Relaxed structures: Pnnm FeAs2(010) on Pn-3m Cu2O(111)

2 cells of FeAs2(010) on 1 of Cu2O(111), with [001] along [10-1]; the film is strained by +4.7% and −0.9% in the plane and +0.0% along its normal. The learned potential PET-MAD placed the film on the substrate, for up to three pairs of terminations. DFT then relaxed up to 6 Å on each side of the interface, with the rest of the substrate held and the rest of the film rigid, and the same atoms of each slab alone.

The interface (32 As, 36 Cu, 16 Fe and 18 O atoms), relaxed in r2SCAN+rVV10:
102
Lattice="5.996 0 0 -2.998 5.1927 0 0 0 57.6" pbc="T T F"
O 3 1.224 6.681
Cu 1.522 0.423 7.336
Cu 2.971 2.905 7.346
Cu 4.491 0.457 7.351
Cu 0.072 2.359 7.572
O 2.999 4.689 7.836
O -0.015 3.45 9.123
Cu 3.003 4.962 9.673
Cu -0.007 5.174 9.701
Cu -1.495 2.601 9.788
Cu 1.473 2.615 9.803
O 2.986 1.71 10.31
O 0 0 11.507
Cu 0 1.731 12.119
Cu 2.998 1.731 12.119
Cu -1.499 4.327 12.119
Cu 1.499 4.327 12.119
O 0 3.462 12.731
O 2.998 1.731 13.955
Cu 1.499 0.865 14.567
Cu 4.497 0.865 14.567
Cu 0 3.462 14.567
Cu 2.998 3.462 14.567
O 0 0 15.179
O 0 3.462 16.403
Cu 0 0 17.015
Cu 2.998 0 17.015
Cu -1.499 2.596 17.015
Cu 1.499 2.596 17.015
O 2.998 1.731 17.627
O 0 0 18.85
Cu 0 1.731 19.462
Cu 2.998 1.731 19.462
Cu -1.499 4.327 19.462
Cu 1.499 4.327 19.462
O 0 3.462 20.074
O 2.998 1.731 21.298
Cu 1.499 0.865 21.91
Cu 4.497 0.865 21.91
Cu 0 3.462 21.91
Cu 2.998 3.462 21.91
O 0 0 22.482
O 0.004 3.438 23.747
Cu 3.006 5.12 24.302
Cu 0.004 5.173 24.347
Cu 1.498 2.56 24.378
Cu 4.506 2.558 24.378
O 3.002 1.693 24.986
O 3.019 5.089 26.11
Cu 0.011 1.749 26.586
Cu -1.512 4.218 26.835
Cu 1.555 4.218 26.834
Cu 3.037 1.964 26.901
O 0.023 3.431 27.487
As 1.581 1.149 28.659
As 4.466 1.151 28.669
Fe 0.027 2.746 29.437
Fe 3.022 2.784 29.522
As -1.468 4.409 30.247
As 1.518 4.406 30.251
As 0.026 1.845 31.572
As 3.024 1.864 31.607
Fe 1.526 0.193 32.38
Fe 4.522 0.193 32.381
As 0.026 3.725 33.202
As 3.025 3.745 33.222
As 1.522 1.124 34.54
As 4.52 1.124 34.54
Fe 0.029 2.785 35.362
Fe 3.027 2.785 35.362
As -1.47 4.454 36.178
As 1.528 4.454 36.178
As 0.025 1.855 37.517
As 3.023 1.855 37.517
Fe 1.528 0.192 38.337
Fe 4.526 0.192 38.337
As 0.027 3.717 39.158
As 3.025 3.717 39.158
As 1.522 1.124 40.492
As 4.52 1.124 40.492
Fe 0.029 2.785 41.315
Fe 3.027 2.785 41.315
As -1.47 4.454 42.131
As 1.528 4.454 42.131
As 0.025 1.855 43.47
As 3.023 1.855 43.47
Fe 1.528 0.192 44.289
Fe 4.526 0.192 44.289
As 0.027 3.717 45.11
As 3.025 3.717 45.11
As 1.526 1.143 46.423
As 4.524 1.143 46.423
Fe 0.028 2.783 47.247
Fe 3.026 2.783 47.247
As -1.468 4.445 48.031
As 1.53 4.445 48.031
As 0.029 1.821 49.404
As 3.027 1.821 49.404
Fe 1.529 0.121 50.108
Fe 4.527 0.121 50.108
As 0.029 3.729 51.028
As 3.027 3.729 51.028

The strained slab of Pnnm FeAs2(010) alone (32 As and 16 Fe atoms), relaxed in r2SCAN+rVV10:
48
Lattice="5.996 0 0 -2.998 5.1927 0 0 0 35.84" pbc="T T F"
As 1.527 1.134 6.647
As 4.525 1.134 6.647
Fe 0.028 2.697 7.638
Fe 3.026 2.697 7.638
As -1.471 4.427 8.289
As 1.527 4.427 8.289
As 0.028 1.809 9.694
As 3.026 1.809 9.694
Fe 1.527 0.156 10.484
Fe 4.525 0.156 10.484
As 0.029 3.701 11.304
As 3.027 3.701 11.304
As 1.524 1.088 12.637
As 4.522 1.088 12.637
Fe 0.031 2.749 13.46
Fe 3.029 2.749 13.46
As -1.468 4.418 14.275
As 1.53 4.418 14.275
As 0.027 1.819 15.614
As 3.025 1.819 15.614
Fe 1.53 0.156 16.434
Fe 4.528 0.156 16.434
As 0.029 3.681 17.255
As 3.027 3.681 17.255
As 1.524 1.088 18.589
As 4.522 1.088 18.589
Fe 0.031 2.749 19.412
Fe 3.029 2.749 19.412
As -1.468 4.418 20.228
As 1.53 4.418 20.228
As 0.027 1.819 21.567
As 3.025 1.819 21.567
Fe 1.53 0.156 22.386
Fe 4.528 0.156 22.386
As 0.029 3.681 23.207
As 3.027 3.681 23.207
As 1.528 1.107 24.52
As 4.526 1.107 24.52
Fe 0.03 2.747 25.344
Fe 3.028 2.747 25.344
As -1.466 4.409 26.128
As 1.532 4.409 26.128
As 0.031 1.785 27.501
As 3.029 1.785 27.501
Fe 1.531 0.086 28.205
Fe 4.529 0.086 28.205
As 0.031 3.693 29.125
As 3.029 3.693 29.125
